Relaxed surfaces of Ga4Te11Zn9 (Pm)

Miller indices refer to the conventional cell with roughly a = 7.5 Å, b = 4.3 Å, c = 21.2 Å, beta = 89.8°. A slab's termination, or an adsorbate's site, needn't be the most stable one. Unless it was free, the lattice is the bulk crystal's, which may come from another functional.

A (010) slab (12 Ga, 33 Te and 27 Zn atoms), relaxed in r2SCAN with the first 24 atoms held:
72
Lattice="7.4552 0 0 0.0574 21.2319 0 0 0 25.0751" pbc="T T F"
Te 3.73 0.054 11.456
Ga 6.422 0.751 11.456
Te 6.237 3.519 11.456
Zn 3.755 4.398 11.456
Te 3.743 7.057 11.456
Zn 6.234 7.952 11.456
Te 6.238 10.611 11.456
Zn 3.751 11.502 11.456
Te 3.75 14.152 11.456
Zn 1.258 15.024 11.456
Te 1.24 17.688 11.456
Zn 3.74 18.636 11.456
Ga 7.247 0.133 13.619
Ga 2.161 0.752 13.619
Te 2.51 3.503 13.619
Zn 7.466 4.409 13.619
Te 0.019 7.067 13.619
Zn 2.506 7.956 13.619
Te 2.513 10.615 13.619
Zn 7.476 11.497 13.619
Te 7.473 14.146 13.619
Zn 4.986 15.042 13.619
Te 4.994 17.701 13.619
Ga 7.471 18.928 13.619
Te 3.886 14.236 6.932
Te 3.603 0.164 7.006
Te 6.265 3.512 6.982
Te 3.633 7.114 6.966
Te 6.308 10.666 6.978
Te 1.224 17.72 7.087
Ga 6.022 0.977 7.726
Zn 4.105 4.699 7.672
Zn 5.826 8.246 7.678
Zn 4.086 11.775 7.661
Zn 1.697 15.269 7.748
Zn 3.446 18.912 7.687
Zn 7.36 4.383 9.232
Zn 2.566 7.915 9.232
Zn 7.422 11.446 9.227
Zn 4.934 14.995 9.226
Ga 2.259 0.807 9.287
Te 2.456 3.531 9.303
Te 0.029 7.055 9.287
Te 2.482 10.593 9.306
Te 7.452 14.118 9.315
Te 5.046 17.683 9.311
Ga 0.075 18.812 9.261
Ga 7.49 21.222 9.369
Te 3.729 0.072 15.743
Te 1.231 17.737 15.739
Te 6.223 3.478 15.752
Te 3.761 7.029 15.762
Te 6.207 10.597 15.759
Zn 3.706 11.49 15.85
Te 3.73 14.156 15.755
Zn 1.217 15.068 15.838
Zn 3.742 18.647 15.815
Ga 6.541 0.635 15.931
Zn 3.704 4.331 15.868
Zn 6.282 7.912 15.859
Zn 5.423 15.366 17.329
Zn 0.414 4.674 17.377
Zn 2.103 8.245 17.368
Zn 0.359 11.813 17.393
Ga 1.683 0.907 17.482
Ga 7.185 19.34 17.566
Te 2.566 3.453 18.042
Te 4.94 17.787 17.985
Te 7.382 7.098 18.089
Te 2.572 10.672 18.066
Te 0.152 14.27 18.109
Ga 6.9 0.417 18.546

A (310) slab (20 Ga, 55 Te and 45 Zn atoms), relaxed in r2SCAN with the first 48 atoms held:
120
Lattice="14.967 0 0 0.0286 21.2319 0 0 0 24.8676" pbc="T T F"
Ga 1.077 0.756 10.977
Ga 11.112 0.138 11.079
Te 3.744 14.157 11.246
Te 11.224 14.151 11.241
Zn 6.235 15.047 11.238
Zn 13.718 15.029 11.238
Te 6.239 17.706 11.238
Te 13.709 17.693 11.216
Zn 3.739 18.641 11.227
Ga 11.224 18.933 11.229
Te 3.733 0.059 11.261
Te 1.25 3.508 11.273
Te 8.734 3.524 11.273
Zn 3.746 4.403 11.273
Zn 11.221 4.414 11.259
Te 3.74 7.062 11.256
Te 11.225 7.072 11.259
Zn 1.248 7.961 11.259
Zn 8.732 7.957 11.259
Te 1.252 10.62 11.259
Te 8.734 10.616 11.257
Zn 3.744 11.507 11.253
Zn 11.226 11.502 11.25
Ga 8.826 0.756 11.44
Ga 12.292 0.761 13.132
Ga 7.361 0.143 13.234
Te 14.949 0.064 13.416
Te 4.982 3.529 13.427
Te 12.466 3.513 13.428
Zn 7.47 4.419 13.414
Zn 14.962 4.408 13.428
Te 7.474 7.077 13.414
Te 14.956 7.067 13.411
Zn 4.981 7.962 13.414
Zn 12.464 7.966 13.414
Te 4.983 10.621 13.411
Te 12.467 10.625 13.413
Zn 7.475 11.507 13.405
Zn 14.96 11.512 13.407
Te 7.473 14.156 13.396
Te 14.959 14.162 13.401
Zn 9.967 15.034 13.393
Zn 2.483 15.052 13.392
Te 2.487 17.711 13.393
Te 9.958 17.698 13.371
Zn 14.954 18.646 13.381
Ga 7.472 18.938 13.384
Ga 5.075 0.761 13.594
Ga 2.696 20.908 7.307
Ga 0.257 0.363 8.627
Ga 4.742 0.827 8.77
Te 7.319 14.283 8.94
Te 14.802 14.284 8.93
Te 7.45 0.225 9.042
Te 4.803 3.625 8.984
Te 0.137 7.142 9.006
Te 7.612 7.106 9.021
Te 4.884 10.69 9.007
Te 12.369 10.697 9.002
Te 2.526 17.797 9.038
Te 10.06 17.776 9.043
Te 12.385 3.528 9.06
Ga 0.287 19.272 9.526
Ga 12.988 0.935 9.643
Zn 7.108 11.821 9.631
Zn 14.596 11.821 9.628
Zn 7.833 18.996 9.577
Zn 7.006 4.684 9.684
Zn 14.546 4.726 9.664
Zn 5.431 8.27 9.662
Zn 12.911 8.282 9.667
Zn 2.043 15.335 9.671
Zn 9.52 15.353 9.687
Ga 8.558 0.788 15.338
Ga 3.564 0.04 15.467
Te 3.734 14.165 15.549
Te 11.239 14.168 15.542
Te 6.145 17.726 15.502
Zn 11.241 18.571 15.546
Te 11.351 0.031 15.614
Te 8.795 3.538 15.59
Te 1.324 3.591 15.566
Te 11.226 7.022 15.595
Te 3.732 7.082 15.59
Zn 1.183 7.933 15.635
Zn 8.68 7.912 15.638
Te 1.271 10.613 15.556
Te 8.761 10.603 15.552
Zn 3.785 11.493 15.634
Zn 11.266 11.499 15.634
Zn 6.258 15.039 15.614
Zn 13.758 15.086 15.614
Te 13.746 17.748 15.555
Ga 3.599 18.844 15.623
Zn 11.364 4.326 15.687
Zn 3.881 4.413 15.653
Ga 1.194 0.849 15.755
Ga 13.719 1.023 16.677
Ga 5.104 0.949 17.125
Zn 2.028 15.354 17.114
Zn 9.542 15.358 17.104
Zn 7.793 18.926 17.132
Zn 7.126 4.698 17.207
Zn 14.611 4.75 17.199
Zn 5.404 8.284 17.183
Zn 12.867 8.277 17.176
Zn 7.154 11.82 17.177
Zn 14.618 11.812 17.182
Ga 14.97 19.364 17.611
Te 7.568 0.178 17.833
Te 12.618 3.263 17.789
Te 2.457 17.793 17.771
Te 10.018 17.799 17.764
Te 4.955 3.516 17.888
Te 7.585 7.128 17.895
Te 0.097 7.157 17.903
Te 4.93 10.709 17.867
Te 12.395 10.698 17.868
Te 7.349 14.285 17.886
Te 14.811 14.269 17.895

A (100) slab (8 Ga, 22 Te and 18 Zn atoms), relaxed in r2SCAN with the first 18 atoms held:
48
Lattice="4.326 0 0 0 21.2319 0 0 0 27.9067" pbc="T T F"
Zn 2.163 2.586 12.065
Te 2.163 7.07 12.088
Zn 2.163 9.719 12.095
Te 2.163 14.165 12.099
Zn 2.163 16.823 12.119
Te 2.163 21.168 12.106
Te 0 3.517 13.322
Zn 0 6.177 13.321
Te 2.163 10.604 14.585
Zn 2.163 13.263 14.588
Te 2.163 17.696 14.604
Ga 2.163 20.464 14.796
Ga 0 21.079 15.623
Ga 0 2.284 15.796
Te 0 7.066 15.81
Zn 0 9.715 15.821
Te 0 14.145 15.831
Zn 0 16.803 15.83
Te 2.163 10.475 6.977
Te 2.163 17.612 6.997
Ga 2.163 20.13 7.675
Zn 2.163 12.84 7.782
Te 0 6.974 8.15
Ga 0 21.032 8.095
Zn 0 9.615 8.24
Zn 0 16.895 8.311
Te 0 14.181 8.389
Ga 0 2.103 8.831
Zn 2.163 6.53 9.484
Te 2.163 3.578 9.585
Ga 0 20.444 10.541
Te 0 10.566 10.833
Zn 0 13.208 10.877
Te 0 17.72 10.864
Zn 2.163 6.083 16.96
Te 2.163 3.463 17.053
Ga 0 20.647 18.041
Te 0 10.662 18.346
Te 0 17.736 18.334
Zn 0 13.491 18.385
Zn 2.163 9.418 18.919
Zn 2.163 16.44 18.944
Zn 2.163 2.432 19.597
Te 2.163 6.946 19.584
Te 2.163 21.041 19.657
Te 2.163 14.04 19.771
Zn 0 5.591 20.116
Te 0 3.247 20.921

A (110) slab (12 Ga, 33 Te and 27 Zn atoms), relaxed in r2SCAN with the first 24 atoms held:
72
Lattice="8.6194 0 0 0.0496 21.2319 0 0 0 24.3672" pbc="T T F"
Zn 2.174 15.022 10.884
Zn 6.483 15.04 10.884
Te 2.159 17.686 10.872
Te 6.49 17.699 10.884
Ga 8.44 0.133 12.04
Te 4.312 0.054 12.145
Zn 0.01 4.409 12.144
Te 0.016 7.067 12.144
Te 4.323 7.057 12.142
Zn 4.33 11.502 12.14
Zn 8.637 11.497 12.139
Te 8.634 14.146 12.133
Te 4.329 14.152 12.136
Zn 4.32 18.636 12.125
Ga 8.633 18.928 12.126
Zn 4.333 4.398 12.152
Ga 1.869 0.753 13.228
Te 2.171 3.505 13.399
Te 6.48 3.521 13.399
Zn 2.168 7.958 13.391
Zn 6.477 7.954 13.391
Te 2.173 10.616 13.391
Te 6.481 10.613 13.39
Ga 6.641 0.753 13.495
Te 4.326 17.929 7.008
Te 8.628 17.933 7.002
Zn 4.315 15.559 7.779
Zn 8.624 15.562 7.766
Te 6.376 0.159 8.195
Te 2.159 7.185 8.186
Te 6.462 7.217 8.177
Te 2.159 14.211 8.246
Te 6.472 14.208 8.25
Zn 6.478 18.737 8.433
Ga 2.173 18.816 8.386
Ga 2 21.224 8.768
Zn 2.15 4.798 8.988
Zn 6.452 4.837 8.984
Zn 2.161 11.755 8.994
Zn 6.473 11.751 8.997
Ga 4.159 0.719 9.519
Te 4.313 3.508 9.617
Te 8.593 3.535 9.605
Zn 8.622 7.749 9.595
Zn 4.31 7.756 9.598
Te 4.315 10.542 9.595
Te 8.629 10.538 9.592
Ga 8.489 0.768 9.69
Te 8.586 17.676 14.514
Te 4.431 17.69 14.58
Zn 0.047 14.927 14.745
Zn 4.303 14.965 14.753
Zn 2.197 18.782 15.139
Ga 6.492 20.717 15.698
Te 2.176 0.095 15.849
Zn 2.157 4.303 15.943
Zn 6.472 4.369 15.94
Te 2.164 7.028 15.881
Te 6.48 7.06 15.886
Zn 2.171 11.655 15.976
Zn 6.48 11.666 15.965
Te 2.176 14.266 16.035
Te 6.484 14.284 15.988
Ga 4.76 1.129 16.388
Ga 8.177 1.117 16.369
Zn 0.023 8.419 16.466
Zn 4.312 8.413 16.464
Ga 6.55 18.256 16.557
Te 4.316 3.58 17.243
Te 4.328 10.783 17.235
Te 8.633 10.788 17.237
Te 8.622 3.564 17.251
